Relaxed structures from a DFT study of an adlayer of atomic P on Si-terminated Mo3Si(110)

They can include metastable forms and reference structures, such as a clean host or a free molecule. Learned potentials proposed many of the starting structures, and made any amorphous part.

A slab (Mo48P12Si24), relaxed in rev-vdW-DF2 with the first 32 atoms held:
84
Lattice="11.9807 0 0 -3.9936 11.2955 0 0 0 22.5" pbc="T T F"
Si 5.99 0 6
Si 9.984 1.412 6
Si 1.997 2.824 6
Si 5.99 4.236 6
Si -1.997 5.648 6
Si 1.997 7.06 6
Si 5.99 8.472 6
Si -1.997 9.884 6
Mo 0.499 0.706 6.865
Mo 3.494 0.706 6.865
Mo -0.499 3.53 6.865
Mo 8.486 3.53 6.865
Mo 4.493 6.354 6.865
Mo 7.488 6.354 6.865
Mo 0.499 9.178 6.865
Mo 3.494 9.178 6.865
Mo 7.987 0.706 7.729
Mo 5.99 2.118 7.729
Mo 3.994 3.53 7.729
Mo 1.997 4.942 7.729
Mo 0 6.354 7.729
Mo -1.997 7.766 7.729
Mo 7.987 9.178 7.729
Mo 5.99 10.589 7.729
Mo 1.498 2.118 8.594
Mo 10.483 2.118 8.594
Mo 6.489 4.942 8.594
Mo 9.485 4.942 8.594
Mo 2.496 7.766 8.594
Mo 5.491 7.766 8.594
Mo -1.498 10.589 8.594
Mo 1.498 10.589 8.594
Si 3.98 1.414 9.428
Si 7.997 2.825 9.434
Si -0.007 4.231 9.433
Si 4.004 5.642 9.435
Si 7.989 7.066 9.42
Si 0.003 8.474 9.428
Si 3.977 9.885 9.443
Si -3.985 11.292 9.428
Mo 9.44 0.669 10.306
Mo 6.515 0.764 10.326
Mo 5.454 3.479 10.327
Mo 2.53 3.574 10.333
Mo 1.473 6.286 10.321
Mo -1.465 6.398 10.32
Mo -2.52 9.137 10.326
Mo 6.519 9.225 10.315
Mo -0.02 2.102 11.085
Mo 7.983 4.949 11.087
Mo 3.996 7.753 11.094
Mo 0.017 10.6 11.105
Mo 1.988 0.695 11.17
Mo 9.971 3.528 11.158
Mo 6.008 6.381 11.153
Mo 1.992 9.143 11.152
Mo 4.375 1.964 12.129
Mo 7.514 2.277 12.144
Mo 0.412 4.808 12.118
Mo 3.62 5.051 12.143
Mo 8.392 7.634 12.104
Mo -0.399 7.883 12.102
Mo 4.418 10.481 12.076
Mo 7.577 10.703 12.105
Si 6.157 0.081 12.782
Si 9.798 1.221 12.811
Si 2.075 2.978 12.804
Si 5.897 4.156 12.785
Si -1.867 5.85 12.818
Si 1.892 6.857 12.82
Si 6.099 8.66 12.806
Si -2.132 9.663 12.83
P -0.729 3.001 13.448
P 3.229 0.149 13.477
P 0.64 1.206 13.451
P 8.75 4.021 13.465
P 7.368 5.846 13.474
P 4.648 6.892 13.475
P 3.324 8.736 13.458
P 0.673 9.668 13.465
P 5.984 1.999 14.145
P 0.021 6.338 14.126
P 7.945 9.169 14.129
P 3.917 3.522 14.164

A slab (Mo48P14Si24), relaxed in rev-vdW-DF2 with the first 32 atoms held:
86
Lattice="11.9807 0 0 -3.9936 11.2955 0 0 0 22.5" pbc="T T F"
Si 5.99 0 6
Si 9.984 1.412 6
Si 1.997 2.824 6
Si 5.99 4.236 6
Si -1.997 5.648 6
Si 1.997 7.06 6
Si 5.99 8.472 6
Si -1.997 9.884 6
Mo 0.499 0.706 6.865
Mo 3.494 0.706 6.865
Mo -0.499 3.53 6.865
Mo 8.486 3.53 6.865
Mo 4.493 6.354 6.865
Mo 7.488 6.354 6.865
Mo 0.499 9.178 6.865
Mo 3.494 9.178 6.865
Mo 7.987 0.706 7.729
Mo 5.99 2.118 7.729
Mo 3.994 3.53 7.729
Mo 1.997 4.942 7.729
Mo 0 6.354 7.729
Mo -1.997 7.766 7.729
Mo 7.987 9.178 7.729
Mo 5.99 10.589 7.729
Mo 1.498 2.118 8.594
Mo 10.483 2.118 8.594
Mo 6.489 4.942 8.594
Mo 9.485 4.942 8.594
Mo 2.496 7.766 8.594
Mo 5.491 7.766 8.594
Mo -1.498 10.589 8.594
Mo 1.498 10.589 8.594
Si 0.015 0.003 9.435
Si 3.981 1.41 9.436
Si 7.987 2.82 9.421
Si 0 4.24 9.42
Si 4.007 5.649 9.436
Si 7.972 7.056 9.435
Si 0.005 8.473 9.439
Si 3.989 9.882 9.439
Mo 9.454 0.633 10.324
Mo 6.53 0.742 10.31
Mo 5.466 3.476 10.314
Mo 2.521 3.583 10.314
Mo 1.457 6.318 10.31
Mo -1.467 6.427 10.324
Mo -2.558 9.114 10.34
Mo 6.551 9.241 10.34
Mo -0.014 2.123 11.095
Mo 9.984 3.53 11.08
Mo 8.002 4.937 11.095
Mo 4.007 7.78 11.082
Mo -0.014 10.575 11.082
Mo 1.976 0.706 11.175
Mo 6.011 6.354 11.174
Mo 1.997 9.178 11.183
Mo 4.393 1.985 12.108
Mo 7.598 2.242 12.119
Mo 0.389 4.818 12.119
Mo 3.594 5.075 12.108
Mo 8.445 7.58 12.194
Mo -0.422 7.904 12.195
Mo 4.416 10.452 12.195
Mo 7.529 10.776 12.194
Si 6.064 0.162 12.765
Si 9.864 1.416 12.752
Si 2.133 3.042 12.817
Si 5.854 4.018 12.817
Si -1.877 5.644 12.752
Si 1.923 6.898 12.765
Si 6.12 8.573 12.775
Si -2.127 9.782 12.776
P 3.32 0.197 13.467
P 0.798 1.255 13.51
P -0.615 3.033 13.484
P 8.602 4.027 13.485
P 7.189 5.805 13.51
P 4.666 6.862 13.468
P 3.284 8.668 13.484
P 0.709 9.688 13.484
P 3.994 3.53 14.135
P 7.797 0.798 14.17
P 0.19 6.261 14.17
P 7.985 9.178 14.156
P -1.841 7.463 14.258
P 5.834 10.893 14.26

A slab (Mo48P14Si24), relaxed in rev-vdW-DF2 with the first 32 atoms held:
86
Lattice="11.9807 0 0 -3.9936 11.2955 0 0 0 22.5" pbc="T T F"
Si 5.99 0 6
Si 9.984 1.412 6
Si 1.997 2.824 6
Si 5.99 4.236 6
Si -1.997 5.648 6
Si 1.997 7.06 6
Si 5.99 8.472 6
Si -1.997 9.884 6
Mo 0.499 0.706 6.865
Mo 3.494 0.706 6.865
Mo -0.499 3.53 6.865
Mo 8.486 3.53 6.865
Mo 4.493 6.354 6.865
Mo 7.488 6.354 6.865
Mo 0.499 9.178 6.865
Mo 3.494 9.178 6.865
Mo 7.987 0.706 7.729
Mo 5.99 2.118 7.729
Mo 3.994 3.53 7.729
Mo 1.997 4.942 7.729
Mo 0 6.354 7.729
Mo -1.997 7.766 7.729
Mo 7.987 9.178 7.729
Mo 5.99 10.589 7.729
Mo 1.498 2.118 8.594
Mo 10.483 2.118 8.594
Mo 6.489 4.942 8.594
Mo 9.485 4.942 8.594
Mo 2.496 7.766 8.594
Mo 5.491 7.766 8.594
Mo -1.498 10.589 8.594
Mo 1.498 10.589 8.594
Si 0.006 0.006 9.437
Si 3.974 1.412 9.434
Si 8.001 2.816 9.43
Si 0.005 4.232 9.43
Si 4 5.654 9.437
Si 7.967 7.06 9.434
Si 0.014 8.463 9.431
Si 3.999 9.879 9.43
Mo 9.457 0.643 10.331
Mo 6.534 0.754 10.309
Mo 5.449 3.476 10.309
Mo 2.534 3.589 10.337
Mo 1.47 6.291 10.332
Mo -1.453 6.402 10.309
Mo -2.538 9.124 10.309
Mo 6.529 9.237 10.336
Mo -0.012 2.124 11.109
Mo 9.995 3.57 11.13
Mo 7.979 4.933 11.071
Mo 3.982 7.772 11.108
Mo 2.008 9.218 11.13
Mo -0.008 10.581 11.071
Mo 1.972 0.682 11.176
Mo 5.966 6.33 11.177
Mo 4.418 1.97 12.105
Mo 7.604 2.235 12.119
Mo 8.412 7.616 12.104
Mo -0.383 7.883 12.12
Mo 0.419 4.784 12.189
Mo 3.566 5.092 12.192
Mo 4.414 10.433 12.19
Mo 7.559 10.739 12.192
Si 6.072 0.136 12.772
Si 9.866 1.366 12.754
Si 2.145 2.931 12.787
Si 5.894 4.034 12.794
Si -1.915 5.783 12.773
Si 1.879 7.014 12.756
Si 6.138 8.579 12.787
Si -2.095 9.681 12.795
P 3.313 0.199 13.451
P 0.775 1.235 13.529
P -0.683 2.998 13.516
P 8.645 4.024 13.454
P 7.308 5.847 13.452
P 4.769 6.883 13.529
P 3.311 8.646 13.515
P 0.657 9.673 13.453
P 4.111 3.472 14.137
P 8.101 9.115 14.137
P 7.805 0.787 14.171
P -0.18 6.433 14.171
P 1.825 5.192 14.27
P 5.817 10.845 14.271

A slab (Mo48P14Si24), relaxed in rev-vdW-DF2 with the first 32 atoms held:
86
Lattice="11.9807 0 0 -3.9936 11.2955 0 0 0 22.5" pbc="T T F"
Si 5.99 0 6
Si 9.984 1.412 6
Si 1.997 2.824 6
Si 5.99 4.236 6
Si -1.997 5.648 6
Si 1.997 7.06 6
Si 5.99 8.472 6
Si -1.997 9.884 6
Mo 0.499 0.706 6.865
Mo 3.494 0.706 6.865
Mo -0.499 3.53 6.865
Mo 8.486 3.53 6.865
Mo 4.493 6.354 6.865
Mo 7.488 6.354 6.865
Mo 0.499 9.178 6.865
Mo 3.494 9.178 6.865
Mo 7.987 0.706 7.729
Mo 5.99 2.118 7.729
Mo 3.994 3.53 7.729
Mo 1.997 4.942 7.729
Mo 0 6.354 7.729
Mo -1.997 7.766 7.729
Mo 7.987 9.178 7.729
Mo 5.99 10.589 7.729
Mo 1.498 2.118 8.594
Mo 10.483 2.118 8.594
Mo 6.489 4.942 8.594
Mo 9.485 4.942 8.594
Mo 2.496 7.766 8.594
Mo 5.491 7.766 8.594
Mo -1.498 10.589 8.594
Mo 1.498 10.589 8.594
Si 3.992 1.412 9.419
Si 7.986 2.835 9.442
Si -0.009 4.23 9.44
Si 4.002 5.645 9.434
Si 7.983 7.057 9.431
Si -0.003 8.476 9.424
Si 3.983 9.876 9.436
Si -3.983 11.294 9.432
Mo 9.444 0.654 10.302
Mo 6.529 0.776 10.327
Mo 5.444 3.468 10.338
Mo 2.552 3.582 10.33
Mo 1.449 6.303 10.311
Mo -1.456 6.387 10.32
Mo -2.537 9.13 10.322
Mo 6.514 9.229 10.316
Mo 0.012 2.106 11.084
Mo 7.994 4.942 11.102
Mo 3.968 7.757 11.103
Mo 1.971 9.17 11.122
Mo 0.009 10.614 11.094
Mo 2.028 0.733 11.15
Mo 9.986 3.507 11.166
Mo 5.982 6.36 11.155
Mo 8.377 7.6 12.126
Mo -0.488 7.946 12.128
Mo 4.394 10.475 12.135
Mo 7.61 10.692 12.137
Mo 4.427 1.957 12.188
Mo 7.58 2.27 12.181
Mo 0.464 4.806 12.158
Mo 3.565 5.102 12.164
Si 6.12 0.049 12.76
Si 9.927 1.247 12.753
Si 2.089 2.924 12.782
Si 5.862 4.134 12.773
Si -1.808 5.763 12.795
Si 1.793 7.032 12.76
Si 6.086 8.636 12.782
Si -2.107 9.802 12.775
P 3.273 0.164 13.52
P 0.618 1.223 13.477
P -0.724 3.088 13.477
P 8.75 4.053 13.496
P 7.254 5.803 13.493
P 4.739 6.883 13.488
P 3.34 8.701 13.473
P 0.732 9.637 13.495
P 8.199 0.669 14.164
P 6.114 1.93 14.233
P 3.907 3.538 14.19
P 1.919 5.278 14.161
P -2.002 7.692 14.151
P 7.92 9.162 14.161

A slab (Mo48P16Si24), relaxed in rev-vdW-DF2 with the first 32 atoms held:
88
Lattice="11.9807 0 0 -3.9936 11.2955 0 0 0 22.5" pbc="T T F"
Si 5.99 0 6
Si 9.984 1.412 6
Si 1.997 2.824 6
Si 5.99 4.236 6
Si -1.997 5.648 6
Si 1.997 7.06 6
Si 5.99 8.472 6
Si -1.997 9.884 6
Mo 0.499 0.706 6.865
Mo 3.494 0.706 6.865
Mo -0.499 3.53 6.865
Mo 8.486 3.53 6.865
Mo 4.493 6.354 6.865
Mo 7.488 6.354 6.865
Mo 0.499 9.178 6.865
Mo 3.494 9.178 6.865
Mo 7.987 0.706 7.729
Mo 5.99 2.118 7.729
Mo 3.994 3.53 7.729
Mo 1.997 4.942 7.729
Mo 0 6.354 7.729
Mo -1.997 7.766 7.729
Mo 7.987 9.178 7.729
Mo 5.99 10.589 7.729
Mo 1.498 2.118 8.594
Mo 10.483 2.118 8.594
Mo 6.489 4.942 8.594
Mo 9.485 4.942 8.594
Mo 2.496 7.766 8.594
Mo 5.491 7.766 8.594
Mo -1.498 10.589 8.594
Mo 1.498 10.589 8.594
Si 0.007 0.007 9.436
Si 3.988 1.401 9.435
Si 7.994 2.831 9.436
Si -0.005 4.225 9.435
Si 4.001 5.654 9.436
Si 7.982 7.049 9.436
Si 0.007 8.478 9.436
Si 3.988 9.873 9.435
Mo 9.431 0.636 10.312
Mo 6.546 0.773 10.316
Mo 5.438 3.46 10.313
Mo 2.553 3.598 10.317
Mo 1.444 6.284 10.313
Mo -1.441 6.421 10.316
Mo -2.55 9.107 10.313
Mo 6.546 9.245 10.316
Mo 1.996 0.706 11.131
Mo -0.003 2.112 11.099
Mo 9.983 3.53 11.131
Mo 7.984 4.936 11.099
Mo 5.99 6.355 11.131
Mo 3.99 7.76 11.099
Mo 1.996 9.178 11.131
Mo -0.003 10.584 11.099
Mo 4.413 1.954 12.185
Mo 7.577 2.264 12.198
Mo 0.418 4.779 12.185
Mo 3.583 5.088 12.198
Mo 8.406 7.602 12.186
Mo -0.41 7.911 12.199
Mo 4.412 10.427 12.186
Mo 7.576 10.737 12.197
Si 6.093 0.07 12.718
Si 9.885 1.336 12.714
Si 2.101 2.894 12.719
Si 5.892 4.16 12.714
Si -1.894 5.718 12.718
Si 1.898 6.984 12.714
Si 6.094 8.543 12.718
Si -2.096 9.808 12.714
P 3.261 0.168 13.527
P 0.754 1.24 13.537
P -0.733 2.993 13.527
P 8.74 4.063 13.537
P 7.253 5.816 13.528
P 4.748 6.887 13.537
P 3.261 8.64 13.527
P 0.753 9.71 13.536
P 7.983 0.705 14.192
P 5.962 2.175 14.199
P 3.989 3.531 14.193
P 1.969 4.999 14.2
P -0.005 6.353 14.192
P -2.025 7.824 14.2
P 7.983 9.178 14.193
P 5.963 10.645 14.199

A slab (Mo48P16Si24), relaxed in rev-vdW-DF2 with the first 32 atoms held:
88
Lattice="11.9807 0 0 -3.9936 11.2955 0 0 0 22.5" pbc="T T F"
Si 5.99 0 6
Si 9.984 1.412 6
Si 1.997 2.824 6
Si 5.99 4.236 6
Si -1.997 5.648 6
Si 1.997 7.06 6
Si 5.99 8.472 6
Si -1.997 9.884 6
Mo 0.499 0.706 6.865
Mo 3.494 0.706 6.865
Mo -0.499 3.53 6.865
Mo 8.486 3.53 6.865
Mo 4.493 6.354 6.865
Mo 7.488 6.354 6.865
Mo 0.499 9.178 6.865
Mo 3.494 9.178 6.865
Mo 7.987 0.706 7.729
Mo 5.99 2.118 7.729
Mo 3.994 3.53 7.729
Mo 1.997 4.942 7.729
Mo 0 6.354 7.729
Mo -1.997 7.766 7.729
Mo 7.987 9.178 7.729
Mo 5.99 10.589 7.729
Mo 1.498 2.118 8.594
Mo 10.483 2.118 8.594
Mo 6.489 4.942 8.594
Mo 9.485 4.942 8.594
Mo 2.496 7.766 8.594
Mo 5.491 7.766 8.594
Mo -1.498 10.589 8.594
Mo 1.498 10.589 8.594
Si 0.006 0.01 9.435
Si 3.989 1.404 9.437
Si 7.994 2.834 9.435
Si -0.005 4.228 9.437
Si 4 5.658 9.435
Si 7.982 7.052 9.437
Si 0.006 8.482 9.435
Si 3.989 9.876 9.437
Mo 9.43 0.638 10.317
Mo 6.546 0.774 10.312
Mo 5.436 3.461 10.316
Mo 2.553 3.598 10.312
Mo 1.442 6.285 10.317
Mo -1.441 6.422 10.312
Mo -2.551 9.109 10.316
Mo 6.546 9.246 10.312
Mo 2.004 0.702 11.13
Mo 0.009 2.12 11.1
Mo 9.991 3.526 11.13
Mo 7.995 4.943 11.099
Mo 5.997 6.35 11.13
Mo 4.002 7.768 11.1
Mo 2.004 9.174 11.13
Mo 0.009 10.591 11.099
Mo 4.412 1.967 12.2
Mo 7.573 2.278 12.185
Mo 0.418 4.791 12.2
Mo 3.579 5.102 12.185
Mo 8.405 7.614 12.2
Mo -0.414 7.926 12.185
Mo 4.412 10.439 12.2
Mo 7.573 10.75 12.185
Si 6.097 0.069 12.714
Si 9.887 1.338 12.719
Si 2.104 2.893 12.713
Si 5.894 4.161 12.718
Si -1.89 5.716 12.714
Si 1.9 6.985 12.719
Si 6.097 8.541 12.713
Si -2.094 9.809 12.718
P 3.246 0.167 13.537
P 0.739 1.237 13.527
P -0.747 2.991 13.538
P 8.726 4.061 13.528
P 7.239 5.814 13.537
P 4.733 6.885 13.527
P 3.247 8.638 13.538
P 0.739 9.709 13.528
P 8.001 0.701 14.193
P 6.033 2.041 14.202
P 4.007 3.524 14.192
P 2.039 4.865 14.202
P 0.014 6.348 14.192
P -1.954 7.689 14.201
P 8 9.172 14.192
P 6.033 10.513 14.202

A slab (Mo48P16Si24), relaxed in rev-vdW-DF2 with the first 32 atoms held:
88
Lattice="11.9807 0 0 -3.9936 11.2955 0 0 0 22.5" pbc="T T F"
Si 5.99 0 6
Si 9.984 1.412 6
Si 1.997 2.824 6
Si 5.99 4.236 6
Si -1.997 5.648 6
Si 1.997 7.06 6
Si 5.99 8.472 6
Si -1.997 9.884 6
Mo 0.499 0.706 6.865
Mo 3.494 0.706 6.865
Mo -0.499 3.53 6.865
Mo 8.486 3.53 6.865
Mo 4.493 6.354 6.865
Mo 7.488 6.354 6.865
Mo 0.499 9.178 6.865
Mo 3.494 9.178 6.865
Mo 7.987 0.706 7.729
Mo 5.99 2.118 7.729
Mo 3.994 3.53 7.729
Mo 1.997 4.942 7.729
Mo 0 6.354 7.729
Mo -1.997 7.766 7.729
Mo 7.987 9.178 7.729
Mo 5.99 10.589 7.729
Mo 1.498 2.118 8.594
Mo 10.483 2.118 8.594
Mo 6.489 4.942 8.594
Mo 9.485 4.942 8.594
Mo 2.496 7.766 8.594
Mo 5.491 7.766 8.594
Mo -1.498 10.589 8.594
Mo 1.498 10.589 8.594
Si -0.001 0.008 9.409
Si 4.007 1.418 9.418
Si 8.006 2.828 9.441
Si -0.014 4.237 9.432
Si 0.023 8.471 9.433
Si 3.976 9.874 9.45
Si 4 5.67 9.453
Si 7.976 7.067 9.452
Mo 9.426 0.614 10.334
Mo 6.585 0.748 10.306
Mo 5.463 3.49 10.31
Mo 2.527 3.609 10.298
Mo 1.441 6.306 10.324
Mo -1.456 6.417 10.323
Mo -2.539 9.099 10.321
Mo 6.505 9.248 10.296
Mo 1.997 0.703 11.082
Mo 0.021 2.129 11.089
Mo 9.99 3.521 11.142
Mo 8.006 4.955 11.101
Mo 4.026 7.811 11.138
Mo -0.021 10.595 11.062
Mo 6.017 6.354 11.187
Mo 2.018 9.219 11.211
Mo 4.353 2 12.091
Mo 7.676 10.689 12.091
Mo 7.565 2.241 12.198
Mo 0.41 4.804 12.206
Mo 3.58 5.066 12.17
Mo -0.422 7.936 12.173
Mo 8.395 7.667 12.289
Mo 4.449 10.555 12.5
Si 6.001 0.158 12.671
Si 9.941 1.309 12.686
Si 2.097 2.842 12.722
Si -1.905 5.728 12.746
Si 1.882 6.927 12.738
Si 6.108 8.613 12.69
Si -2.038 9.841 12.724
Si 5.919 4.084 12.771
P 3.388 0.201 13.483
P 0.637 1.202 13.487
P -0.75 3.036 13.527
P 8.653 4.043 13.506
P 7.225 5.852 13.539
P 4.623 6.828 13.467
P 0.753 9.63 13.509
P 3.138 8.618 13.61
P 4.201 3.411 14.16
P -0.017 6.343 14.2
P -1.932 7.704 14.246
P 7.83 9.379 14.202
P 2.195 4.586 14.267
P 7.209 0.944 14.395
P 9.312 0.289 14.709
P 5.476 9.395 14.819

A slab (Mo48P16Si24), relaxed in rev-vdW-DF2 with the first 32 atoms held:
88
Lattice="11.9807 0 0 -3.9936 11.2955 0 0 0 22.5" pbc="T T F"
Si 5.99 0 6
Si 9.984 1.412 6
Si 1.997 2.824 6
Si 5.99 4.236 6
Si -1.997 5.648 6
Si 1.997 7.06 6
Si 5.99 8.472 6
Si -1.997 9.884 6
Mo 0.499 0.706 6.865
Mo 3.494 0.706 6.865
Mo -0.499 3.53 6.865
Mo 8.486 3.53 6.865
Mo 4.493 6.354 6.865
Mo 7.488 6.354 6.865
Mo 0.499 9.178 6.865
Mo 3.494 9.178 6.865
Mo 7.987 0.706 7.729
Mo 5.99 2.118 7.729
Mo 3.994 3.53 7.729
Mo 1.997 4.942 7.729
Mo 0 6.354 7.729
Mo -1.997 7.766 7.729
Mo 7.987 9.178 7.729
Mo 5.99 10.589 7.729
Mo 1.498 2.118 8.594
Mo 10.483 2.118 8.594
Mo 6.489 4.942 8.594
Mo 9.485 4.942 8.594
Mo 2.496 7.766 8.594
Mo 5.491 7.766 8.594
Mo -1.498 10.589 8.594
Mo 1.498 10.589 8.594
Si 0.002 0.001 9.431
Si 3.993 1.406 9.442
Si 7.993 2.832 9.42
Si -0.007 4.243 9.425
Si 3.991 5.645 9.429
Si 7.993 7.049 9.427
Si 0.009 8.479 9.446
Si 3.988 9.876 9.442
Mo 9.451 0.639 10.324
Mo 6.553 0.78 10.34
Mo 5.445 3.474 10.325
Mo 2.542 3.604 10.335
Mo 1.443 6.276 10.327
Mo -1.445 6.429 10.32
Mo -2.556 9.106 10.322
Mo 6.552 9.237 10.323
Mo 1.989 0.705 11.112
Mo 0.021 2.128 11.077
Mo 9.989 3.526 11.126
Mo 7.975 4.94 11.119
Mo 5.98 6.378 11.083
Mo 3.981 7.755 11.09
Mo 1.981 9.164 11.148
Mo -0.013 10.58 11.115
Mo 7.566 2.247 12.12
Mo 4.392 1.988 12.188
Mo 0.404 4.782 12.198
Mo 3.649 5.054 12.224
Mo 8.384 7.61 12.178
Mo -0.443 7.862 12.213
Mo 4.435 10.422 12.183
Mo 7.535 10.77 12.206
Si 6.093 0.087 12.729
Si 9.916 1.449 12.743
Si 2.046 2.899 12.726
Si 6.026 4.223 12.745
Si -1.99 5.649 12.72
Si 1.931 6.959 12.715
Si 6.093 8.512 12.722
Si -2.119 9.826 12.719
P 0.698 1.243 13.448
P 3.25 0.199 13.519
P 4.783 6.85 13.522
P 3.293 8.642 13.514
P 0.789 9.722 13.537
P -1.19 3.387 13.6
P 7.596 5.66 13.58
P 8.045 0.797 14.159
P 6.013 2.305 14.173
P 4.024 3.516 14.199
P 1.995 4.932 14.201
P 0.194 6.412 14.204
P -2.054 8.013 14.214
P 7.934 9.195 14.194
P 5.935 10.747 14.207
P 9.419 4.87 14.777

A slab (Mo48P18Si24), relaxed in rev-vdW-DF2 with the first 32 atoms held:
90
Lattice="11.9807 0 0 -3.9936 11.2955 0 0 0 22.5" pbc="T T F"
Si 5.99 0 6
Si 9.984 1.412 6
Si 1.997 2.824 6
Si 5.99 4.236 6
Si -1.997 5.648 6
Si 1.997 7.06 6
Si 5.99 8.472 6
Si -1.997 9.884 6
Mo 0.499 0.706 6.865
Mo 3.494 0.706 6.865
Mo -0.499 3.53 6.865
Mo 8.486 3.53 6.865
Mo 4.493 6.354 6.865
Mo 7.488 6.354 6.865
Mo 0.499 9.178 6.865
Mo 3.494 9.178 6.865
Mo 7.987 0.706 7.729
Mo 5.99 2.118 7.729
Mo 3.994 3.53 7.729
Mo 1.997 4.942 7.729
Mo 0 6.354 7.729
Mo -1.997 7.766 7.729
Mo 7.987 9.178 7.729
Mo 5.99 10.589 7.729
Mo 1.498 2.118 8.594
Mo 10.483 2.118 8.594
Mo 6.489 4.942 8.594
Mo 9.485 4.942 8.594
Mo 2.496 7.766 8.594
Mo 5.491 7.766 8.594
Mo -1.498 10.589 8.594
Mo 1.498 10.589 8.594
Si -0.002 0.028 9.447
Si 3.985 1.437 9.432
Si 8.009 2.824 9.439
Si 3.985 5.656 9.405
Si 7.997 7.059 9.413
Si 0.021 8.48 9.439
Si 3.99 9.895 9.423
Si -0.016 4.216 9.47
Mo 9.445 0.654 10.336
Mo 6.524 0.773 10.313
Mo 5.434 3.467 10.333
Mo 2.47 3.607 10.322
Mo 1.416 6.267 10.309
Mo -1.39 6.382 10.322
Mo -2.509 9.123 10.301
Mo 6.531 9.254 10.284
Mo 2.028 0.671 11.1
Mo 7.993 4.947 11.071
Mo 5.983 6.321 11.099
Mo 4.031 7.799 11.066
Mo 2.036 9.189 11.126
Mo 0.039 10.607 11.095
Mo 0.022 2.139 11.219
Mo 10.011 3.565 11.213
Mo 3.63 5.062 12.048
Mo 8.359 7.639 12.073
Mo 7.599 10.693 12.145
Mo 4.308 2.025 12.235
Mo 7.52 2.232 12.181
Mo -0.417 7.909 12.241
Mo 4.462 10.501 12.231
Si 1.952 6.989 12.638
Si 6.06 0.072 12.716
Si 5.937 4.17 12.738
Mo 0.501 4.913 12.696
Si 6.1 8.484 12.695
Si -2.078 9.758 12.748
Si 9.969 1.441 12.765
Si 2.007 2.901 12.803
Si -1.949 5.845 12.787
P 8.668 3.883 13.422
P 3.103 0.279 13.523
P 7.35 5.856 13.451
P 4.631 6.872 13.457
P 3.214 8.699 13.501
P 0.599 9.776 13.492
P 0.493 1.171 13.57
P 4.133 3.792 14.109
P 7.826 0.625 14.19
P 5.935 1.979 14.223
P 8.21 9.051 14.155
P 6.204 10.183 14.258
P -0.225 6.779 14.387
P -0.789 3.887 14.511
P 10.699 1.763 14.939
P 1.748 5.991 14.893
P 1.361 3.819 15.046
P -1.944 5.63 15.236

A slab (Mo48P18Si24), relaxed in rev-vdW-DF2 with the first 32 atoms held:
90
Lattice="11.9807 0 0 -3.9936 11.2955 0 0 0 22.5" pbc="T T F"
Si 5.99 0 6
Si 9.984 1.412 6
Si 1.997 2.824 6
Si 5.99 4.236 6
Si -1.997 5.648 6
Si 1.997 7.06 6
Si 5.99 8.472 6
Si -1.997 9.884 6
Mo 0.499 0.706 6.865
Mo 3.494 0.706 6.865
Mo -0.499 3.53 6.865
Mo 8.486 3.53 6.865
Mo 4.493 6.354 6.865
Mo 7.488 6.354 6.865
Mo 0.499 9.178 6.865
Mo 3.494 9.178 6.865
Mo 7.987 0.706 7.729
Mo 5.99 2.118 7.729
Mo 3.994 3.53 7.729
Mo 1.997 4.942 7.729
Mo 0 6.354 7.729
Mo -1.997 7.766 7.729
Mo 7.987 9.178 7.729
Mo 5.99 10.589 7.729
Mo 1.498 2.118 8.594
Mo 10.483 2.118 8.594
Mo 6.489 4.942 8.594
Mo 9.485 4.942 8.594
Mo 2.496 7.766 8.594
Mo 5.491 7.766 8.594
Mo -1.498 10.589 8.594
Mo 1.498 10.589 8.594
Si 11.975 0.006 9.434
Si 3.997 1.421 9.418
Si 8.001 2.829 9.435
Si 3.986 5.64 9.419
Si 7.986 7.06 9.414
Si 0.02 8.472 9.449
Si 3.985 9.88 9.45
Si -0.001 4.23 9.46
Mo 6.548 0.748 10.323
Mo 9.454 0.653 10.334
Mo 5.453 3.457 10.328
Mo 2.521 3.576 10.313
Mo 1.453 6.311 10.34
Mo -1.449 6.4 10.31
Mo -2.535 9.128 10.303
Mo 6.521 9.253 10.325
Mo 2.027 0.676 11.081
Mo 0.01 2.099 11.147
Mo 7.988 4.958 11.092
Mo 5.977 6.34 11.083
Mo 3.993 7.752 11.095
Mo 0.021 10.587 11.074
Mo 9.998 3.555 11.16
Mo 2.019 9.177 11.204
Mo 3.612 5.059 12.101
Mo 8.32 7.663 12.079
Mo 4.36 1.977 12.17
Mo 7.557 2.238 12.159
Mo 0.441 4.759 12.2
Mo -0.456 7.914 12.212
Mo 4.511 10.476 12.228
Mo 7.59 10.762 12.172
Si 1.982 2.864 12.746
Si 5.884 4.186 12.744
Si -2.11 9.762 12.739
Si 6.092 0.125 12.752
Si 10.008 1.523 12.803
Si -1.83 5.865 12.826
Si 6.085 8.494 12.758
Si 1.772 6.859 12.891
P 8.706 3.916 13.396
P 7.352 5.829 13.448
P 3.29 8.757 13.433
P 3.176 0.218 13.48
P 4.598 6.874 13.482
P 0.691 9.749 13.463
P 0.57 1.252 13.598
P 3.857 3.625 14.144
P 7.839 0.68 14.175
P 5.862 2.258 14.203
P 8.139 9.081 14.156
P 6.205 10.354 14.262
P -0.57 4.217 14.433
P 1.475 4.826 14.577
P -0.599 7.595 14.75
P 10.88 2.078 14.913
P -1.932 5.802 15.151
P 1.486 7.001 15.249
